Relaxed structures from a DFT study of an adlayer of atomic O on Ru(0001)

They can include metastable forms and reference structures, such as a clean host or a free molecule. Learned potentials proposed many of the starting structures, and made any amorphous part.

A slab (ORu64), relaxed in rev-vdW-DF2 with the first 32 atoms held:
65
Lattice="10.8425 0 0 -5.4212 9.3898 0 0 0 22.5" pbc="T T F"
Ru 0 1.565 6
Ru 2.711 1.565 6
Ru 5.421 1.565 6
Ru 8.132 1.565 6
Ru -1.355 3.912 6
Ru 1.355 3.912 6
Ru 4.066 3.912 6
Ru 6.777 3.912 6
Ru -2.711 6.26 6
Ru 0 6.26 6
Ru 2.711 6.26 6
Ru 5.421 6.26 6
Ru -4.066 8.607 6
Ru -1.355 8.607 6
Ru 1.355 8.607 6
Ru 4.066 8.607 6
Ru 1.355 0.783 8.138
Ru 4.066 0.783 8.138
Ru 6.777 0.783 8.138
Ru 9.487 0.783 8.138
Ru 0 3.13 8.138
Ru 2.711 3.13 8.138
Ru 5.421 3.13 8.138
Ru 8.132 3.13 8.138
Ru -1.355 5.477 8.138
Ru 1.355 5.477 8.138
Ru 4.066 5.477 8.138
Ru 6.777 5.477 8.138
Ru -2.711 7.825 8.138
Ru 0 7.825 8.138
Ru 2.711 7.825 8.138
Ru 5.421 7.825 8.138
Ru 1.362 8.604 10.227
Ru 0.014 1.565 10.268
Ru 2.706 1.567 10.267
Ru 5.44 1.56 10.283
Ru 8.126 1.56 10.281
Ru -1.349 3.909 10.269
Ru 1.363 3.9 10.268
Ru 4.072 3.907 10.27
Ru 6.781 3.911 10.267
Ru -2.707 6.257 10.267
Ru 0.001 6.268 10.281
Ru 2.717 6.267 10.285
Ru 5.429 6.255 10.268
Ru -4.058 8.604 10.27
Ru -1.342 8.594 10.283
Ru 4.063 8.598 10.285
Ru 1.355 0.766 12.331
Ru 4.021 0.808 12.322
Ru 9.541 0.812 12.326
Ru -0.007 3.134 12.329
Ru 2.725 3.138 12.331
Ru 5.436 3.109 12.335
Ru 8.123 3.111 12.333
Ru 1.357 5.416 12.326
Ru -1.344 5.495 12.333
Ru 4.055 5.495 12.333
Ru 6.781 5.475 12.329
Ru -2.685 7.822 12.335
Ru 5.401 7.826 12.333
Ru 6.777 0.877 12.399
Ru -0.081 7.777 12.399
Ru 2.792 7.778 12.396
O 1.358 8.606 13.504

A slab (ORu64), relaxed in rev-vdW-DF2 with the first 32 atoms held:
65
Lattice="10.8425 0 0 -5.4212 9.3898 0 0 0 22.5" pbc="T T F"
Ru 0 1.565 6
Ru 2.711 1.565 6
Ru 5.421 1.565 6
Ru 8.132 1.565 6
Ru -1.355 3.912 6
Ru 1.355 3.912 6
Ru 4.066 3.912 6
Ru 6.777 3.912 6
Ru -2.711 6.26 6
Ru 0 6.26 6
Ru 2.711 6.26 6
Ru 5.421 6.26 6
Ru -4.066 8.607 6
Ru -1.355 8.607 6
Ru 1.355 8.607 6
Ru 4.066 8.607 6
Ru 1.355 0.783 8.138
Ru 4.066 0.783 8.138
Ru 6.777 0.783 8.138
Ru 9.487 0.783 8.138
Ru 0 3.13 8.138
Ru 2.711 3.13 8.138
Ru 5.421 3.13 8.138
Ru 8.132 3.13 8.138
Ru -1.355 5.477 8.138
Ru 1.355 5.477 8.138
Ru 4.066 5.477 8.138
Ru 6.777 5.477 8.138
Ru -2.711 7.825 8.138
Ru 0 7.825 8.138
Ru 2.711 7.825 8.138
Ru 5.421 7.825 8.138
Ru 0.004 1.563 10.272
Ru 2.721 1.563 10.272
Ru 5.427 1.556 10.272
Ru 8.139 1.557 10.271
Ru -1.343 3.909 10.271
Ru 1.361 3.902 10.258
Ru 4.067 3.909 10.271
Ru 6.785 3.908 10.263
Ru -2.7 6.26 10.272
Ru 0.006 6.255 10.27
Ru 2.717 6.257 10.269
Ru 5.425 6.26 10.271
Ru -4.058 8.6 10.272
Ru -1.355 8.607 10.257
Ru 1.364 8.604 10.27
Ru 4.078 8.607 10.258
Ru 1.357 0.782 12.334
Ru 4.072 0.775 12.328
Ru 6.781 0.833 12.337
Ru 9.485 0.773 12.328
Ru 0.008 3.138 12.329
Ru 2.708 3.134 12.328
Ru 5.426 3.13 12.331
Ru 8.129 3.131 12.33
Ru -1.396 5.447 12.337
Ru 4.111 5.452 12.334
Ru 6.778 5.474 12.33
Ru -2.702 7.824 12.328
Ru 5.417 7.824 12.328
Ru 1.361 5.511 12.4
Ru 0.03 7.809 12.398
Ru 2.685 7.802 12.4
O 1.356 7.041 13.74

A slab (O14Ru64), relaxed in rev-vdW-DF2 with the first 32 atoms held:
78
Lattice="10.8425 0 0 -5.4212 9.3898 0 0 0 22.5" pbc="T T F"
Ru 0 1.565 6
Ru 2.711 1.565 6
Ru 5.421 1.565 6
Ru 8.132 1.565 6
Ru -1.355 3.912 6
Ru 1.355 3.912 6
Ru 4.066 3.912 6
Ru 6.777 3.912 6
Ru -2.711 6.26 6
Ru 0 6.26 6
Ru 2.711 6.26 6
Ru 5.421 6.26 6
Ru -4.066 8.607 6
Ru -1.355 8.607 6
Ru 1.355 8.607 6
Ru 4.066 8.607 6
Ru 1.355 0.783 8.138
Ru 4.066 0.783 8.138
Ru 6.777 0.783 8.138
Ru 9.487 0.783 8.138
Ru 0 3.13 8.138
Ru 2.711 3.13 8.138
Ru 5.421 3.13 8.138
Ru 8.132 3.13 8.138
Ru -1.355 5.477 8.138
Ru 1.355 5.477 8.138
Ru 4.066 5.477 8.138
Ru 6.777 5.477 8.138
Ru -2.711 7.825 8.138
Ru 0 7.825 8.138
Ru 2.711 7.825 8.138
Ru 5.421 7.825 8.138
Ru -0.003 1.563 10.269
Ru 2.725 1.582 10.255
Ru 5.421 1.553 10.277
Ru 8.107 1.579 10.255
Ru -1.384 3.91 10.258
Ru 1.376 3.91 10.258
Ru 4.045 3.924 10.277
Ru 6.786 3.917 10.277
Ru -2.725 6.248 10.256
Ru 2.722 6.242 10.257
Ru 5.413 6.238 10.255
Ru -0.004 6.262 10.283
Ru -4.074 8.611 10.267
Ru -1.353 8.625 10.256
Ru 1.343 8.632 10.258
Ru 4.065 8.609 10.269
Ru 1.254 0.722 12.421
Ru 9.581 0.727 12.425
Ru -0.001 3.127 12.396
Ru -2.712 7.825 12.394
Ru 2.711 7.825 12.396
Ru 5.421 7.941 12.421
Ru 4.03 0.763 12.476
Ru 6.807 0.767 12.479
Ru 2.679 3.108 12.479
Ru 5.416 3.132 12.478
Ru 8.159 3.109 12.479
Ru -1.368 5.47 12.486
Ru 1.368 5.469 12.485
Ru 4.068 5.514 12.479
Ru 6.774 5.516 12.476
Ru -0.001 7.837 12.486
O 2.596 1.498 13.651
O 8.24 1.501 13.657
O 5.417 1.552 13.673
O -1.316 3.852 13.681
O 1.313 3.85 13.683
O 4.052 3.919 13.678
O 6.785 3.92 13.673
O -2.742 6.324 13.681
O 0 6.258 13.673
O 2.742 6.325 13.683
O 5.421 6.391 13.651
O -1.428 8.601 13.682
O 1.426 8.601 13.681
O 10.841 0 13.826

A slab (O14Ru64), relaxed in rev-vdW-DF2 with the first 32 atoms held:
78
Lattice="10.8425 0 0 -5.4212 9.3898 0 0 0 22.5" pbc="T T F"
Ru 0 1.565 6
Ru 2.711 1.565 6
Ru 5.421 1.565 6
Ru 8.132 1.565 6
Ru -1.355 3.912 6
Ru 1.355 3.912 6
Ru 4.066 3.912 6
Ru 6.777 3.912 6
Ru -2.711 6.26 6
Ru 0 6.26 6
Ru 2.711 6.26 6
Ru 5.421 6.26 6
Ru -4.066 8.607 6
Ru -1.355 8.607 6
Ru 1.355 8.607 6
Ru 4.066 8.607 6
Ru 1.355 0.783 8.138
Ru 4.066 0.783 8.138
Ru 6.777 0.783 8.138
Ru 9.487 0.783 8.138
Ru 0 3.13 8.138
Ru 2.711 3.13 8.138
Ru 5.421 3.13 8.138
Ru 8.132 3.13 8.138
Ru -1.355 5.477 8.138
Ru 1.355 5.477 8.138
Ru 4.066 5.477 8.138
Ru 6.777 5.477 8.138
Ru -2.711 7.825 8.138
Ru 0 7.825 8.138
Ru 2.711 7.825 8.138
Ru 5.421 7.825 8.138
Ru -2.717 6.278 10.235
Ru 2.704 6.278 10.235
Ru -0.008 1.572 10.28
Ru 2.706 1.568 10.266
Ru 5.413 1.572 10.279
Ru 8.128 1.568 10.266
Ru -1.358 3.906 10.259
Ru 1.351 3.907 10.257
Ru 4.063 3.906 10.26
Ru 6.772 3.907 10.257
Ru -0.009 6.264 10.298
Ru 5.412 6.264 10.298
Ru -4.057 8.607 10.257
Ru -1.374 8.609 10.259
Ru 1.365 8.607 10.257
Ru 4.047 8.609 10.259
Ru -1.336 5.494 12.417
Ru 1.331 5.495 12.416
Ru 4.085 5.494 12.417
Ru 6.752 5.494 12.416
Ru -0.004 7.786 12.403
Ru 5.417 7.787 12.403
Ru 1.357 0.777 12.491
Ru 4.057 0.778 12.493
Ru 6.778 0.777 12.491
Ru 9.478 0.778 12.493
Ru 2.709 3.129 12.506
Ru 8.131 3.129 12.506
Ru -0.002 3.172 12.472
Ru 5.419 3.172 12.472
Ru -2.717 7.791 12.458
Ru 2.704 7.791 12.458
O -0.003 1.584 13.675
O 2.706 1.552 13.721
O 5.418 1.584 13.675
O 8.127 1.552 13.721
O -1.332 3.984 13.686
O 1.329 3.984 13.684
O 4.09 3.984 13.686
O 6.75 3.983 13.684
O -2.713 6.236 13.66
O 2.708 6.237 13.66
O -4.101 8.533 13.667
O -1.331 8.532 13.665
O 1.321 8.533 13.667
O 4.091 8.532 13.665

A slab (O14Ru64), relaxed in rev-vdW-DF2 with the first 32 atoms held:
78
Lattice="10.8425 0 0 -5.4212 9.3898 0 0 0 22.5" pbc="T T F"
Ru 0 1.565 6
Ru 2.711 1.565 6
Ru 5.421 1.565 6
Ru 8.132 1.565 6
Ru -1.355 3.912 6
Ru 1.355 3.912 6
Ru 4.066 3.912 6
Ru 6.777 3.912 6
Ru -2.711 6.26 6
Ru 0 6.26 6
Ru 2.711 6.26 6
Ru 5.421 6.26 6
Ru -4.066 8.607 6
Ru -1.355 8.607 6
Ru 1.355 8.607 6
Ru 4.066 8.607 6
Ru 1.355 0.783 8.138
Ru 4.066 0.783 8.138
Ru 6.777 0.783 8.138
Ru 9.487 0.783 8.138
Ru 0 3.13 8.138
Ru 2.711 3.13 8.138
Ru 5.421 3.13 8.138
Ru 8.132 3.13 8.138
Ru -1.355 5.477 8.138
Ru 1.355 5.477 8.138
Ru 4.066 5.477 8.138
Ru 6.777 5.477 8.138
Ru -2.711 7.825 8.138
Ru 0 7.825 8.138
Ru 2.711 7.825 8.138
Ru 5.421 7.825 8.138
Ru -1.374 3.915 10.249
Ru -2.72 6.256 10.246
Ru 4.068 8.613 10.244
Ru -0.019 1.568 10.27
Ru 2.71 1.571 10.255
Ru 5.41 1.57 10.271
Ru 8.124 1.572 10.259
Ru 1.362 3.92 10.256
Ru 4.057 3.912 10.273
Ru 6.771 3.915 10.275
Ru -0.003 6.265 10.28
Ru 2.709 6.264 10.274
Ru 5.414 6.258 10.258
Ru -4.079 8.604 10.267
Ru -1.351 8.617 10.255
Ru 1.352 8.611 10.274
Ru 1.307 0.757 12.343
Ru 9.558 0.789 12.416
Ru -0.022 3.098 12.398
Ru -2.752 7.827 12.398
Ru 5.46 7.896 12.417
Ru 4.022 0.768 12.477
Ru 6.769 0.782 12.493
Ru 2.674 3.104 12.477
Ru 5.404 3.126 12.487
Ru 8.151 3.117 12.466
Ru -1.365 5.475 12.492
Ru 1.357 5.477 12.492
Ru 4.057 5.476 12.494
Ru 6.771 5.511 12.465
Ru -0.003 7.83 12.493
Ru 2.732 7.839 12.509
O 2.553 1.476 13.665
O 8.212 1.546 13.66
O 5.392 1.561 13.694
O 1.297 3.845 13.666
O -1.327 3.854 13.681
O 4.043 3.894 13.697
O 6.784 3.924 13.665
O -2.749 6.319 13.682
O -0.007 6.258 13.688
O 2.719 6.263 13.709
O 5.44 6.348 13.659
O -1.445 8.595 13.665
O 1.359 8.62 13.707
O 4.185 8.682 13.696

A slab (O16Ru64), relaxed in rev-vdW-DF2 with the first 32 atoms held:
80
Lattice="10.8425 0 0 -5.4212 9.3898 0 0 0 22.5" pbc="T T F"
Ru 0 1.565 6
Ru 2.711 1.565 6
Ru 5.421 1.565 6
Ru 8.132 1.565 6
Ru -1.355 3.912 6
Ru 1.355 3.912 6
Ru 4.066 3.912 6
Ru 6.777 3.912 6
Ru -2.711 6.26 6
Ru 0 6.26 6
Ru 2.711 6.26 6
Ru 5.421 6.26 6
Ru -4.066 8.607 6
Ru -1.355 8.607 6
Ru 1.355 8.607 6
Ru 4.066 8.607 6
Ru 1.355 0.783 8.138
Ru 4.066 0.783 8.138
Ru 6.777 0.783 8.138
Ru 9.487 0.783 8.138
Ru 0 3.13 8.138
Ru 2.711 3.13 8.138
Ru 5.421 3.13 8.138
Ru 8.132 3.13 8.138
Ru -1.355 5.477 8.138
Ru 1.355 5.477 8.138
Ru 4.066 5.477 8.138
Ru 6.777 5.477 8.138
Ru -2.711 7.825 8.138
Ru 0 7.825 8.138
Ru 2.711 7.825 8.138
Ru 5.421 7.825 8.138
Ru -0.002 1.563 10.259
Ru 2.708 1.563 10.259
Ru 5.419 1.563 10.26
Ru 8.13 1.563 10.259
Ru -1.358 3.91 10.259
Ru 1.353 3.91 10.259
Ru 4.064 3.91 10.259
Ru 6.774 3.91 10.259
Ru -2.713 6.258 10.259
Ru -0.002 6.258 10.259
Ru 2.708 6.258 10.259
Ru 5.419 6.258 10.259
Ru -4.068 8.605 10.26
Ru -1.357 8.605 10.259
Ru 1.353 8.605 10.259
Ru 4.064 8.605 10.26
Ru 1.353 0.781 12.48
Ru 4.064 0.78 12.48
Ru 6.775 0.78 12.48
Ru 9.485 0.781 12.48
Ru -0.002 3.128 12.48
Ru 2.709 3.128 12.48
Ru 5.419 3.129 12.48
Ru 8.129 3.128 12.48
Ru -1.357 5.476 12.48
Ru 1.353 5.475 12.48
Ru 4.063 5.475 12.48
Ru 6.774 5.476 12.48
Ru -2.712 7.822 12.48
Ru -0.002 7.823 12.48
Ru 2.708 7.822 12.48
Ru 5.419 7.822 12.479
O -0.002 1.563 13.686
O 2.708 1.563 13.686
O 5.419 1.563 13.685
O 8.13 1.563 13.686
O -1.358 3.911 13.686
O 1.353 3.911 13.686
O 4.064 3.911 13.687
O 6.774 3.911 13.686
O -2.713 6.258 13.686
O -0.002 6.258 13.686
O 2.708 6.258 13.686
O 5.419 6.258 13.686
O -4.068 8.606 13.686
O -1.357 8.606 13.686
O 1.353 8.606 13.686
O 4.064 8.606 13.685

A slab (O16Ru64), relaxed in rev-vdW-DF2 with the first 32 atoms held:
80
Lattice="10.8425 0 0 -5.4212 9.3898 0 0 0 22.5" pbc="T T F"
Ru 0 1.565 6
Ru 2.711 1.565 6
Ru 5.421 1.565 6
Ru 8.132 1.565 6
Ru -1.355 3.912 6
Ru 1.355 3.912 6
Ru 4.066 3.912 6
Ru 6.777 3.912 6
Ru -2.711 6.26 6
Ru 0 6.26 6
Ru 2.711 6.26 6
Ru 5.421 6.26 6
Ru -4.066 8.607 6
Ru -1.355 8.607 6
Ru 1.355 8.607 6
Ru 4.066 8.607 6
Ru 1.355 0.783 8.138
Ru 4.066 0.783 8.138
Ru 6.777 0.783 8.138
Ru 9.487 0.783 8.138
Ru 0 3.13 8.138
Ru 2.711 3.13 8.138
Ru 5.421 3.13 8.138
Ru 8.132 3.13 8.138
Ru -1.355 5.477 8.138
Ru 1.355 5.477 8.138
Ru 4.066 5.477 8.138
Ru 6.777 5.477 8.138
Ru -2.711 7.825 8.138
Ru 0 7.825 8.138
Ru 2.711 7.825 8.138
Ru 5.421 7.825 8.138
Ru -0.004 1.568 10.232
Ru 2.707 1.568 10.233
Ru 5.418 1.568 10.232
Ru 8.128 1.568 10.232
Ru -1.359 3.916 10.233
Ru 1.351 3.916 10.232
Ru 4.062 3.916 10.232
Ru 6.773 3.916 10.233
Ru -2.714 6.263 10.232
Ru -0.004 6.263 10.233
Ru 2.707 6.263 10.233
Ru 5.417 6.263 10.232
Ru -4.07 8.611 10.232
Ru -1.359 8.611 10.233
Ru 1.351 8.611 10.232
Ru 4.062 8.611 10.233
Ru 1.346 0.789 12.545
Ru 4.056 0.789 12.546
Ru 6.768 0.789 12.545
Ru 9.479 0.789 12.545
Ru -0.009 3.137 12.545
Ru 2.702 3.136 12.545
Ru 5.412 3.136 12.545
Ru 8.123 3.137 12.545
Ru -1.365 5.484 12.546
Ru 1.345 5.484 12.545
Ru 4.058 5.485 12.545
Ru 6.768 5.483 12.545
Ru -2.719 7.833 12.545
Ru -0.009 7.831 12.545
Ru 2.702 7.831 12.545
Ru 5.411 7.832 12.545
O 2.704 0.006 13.76
O 5.415 0.005 13.759
O 8.126 0.005 13.759
O 10.836 0.005 13.76
O 1.349 2.353 13.759
O 4.059 2.353 13.76
O 6.77 2.353 13.759
O 9.481 2.353 13.759
O -0.006 4.7 13.76
O 2.704 4.7 13.758
O 5.415 4.7 13.759
O 8.125 4.7 13.76
O -1.362 7.048 13.759
O 1.349 7.048 13.76
O 4.06 7.048 13.76
O 6.77 7.048 13.758
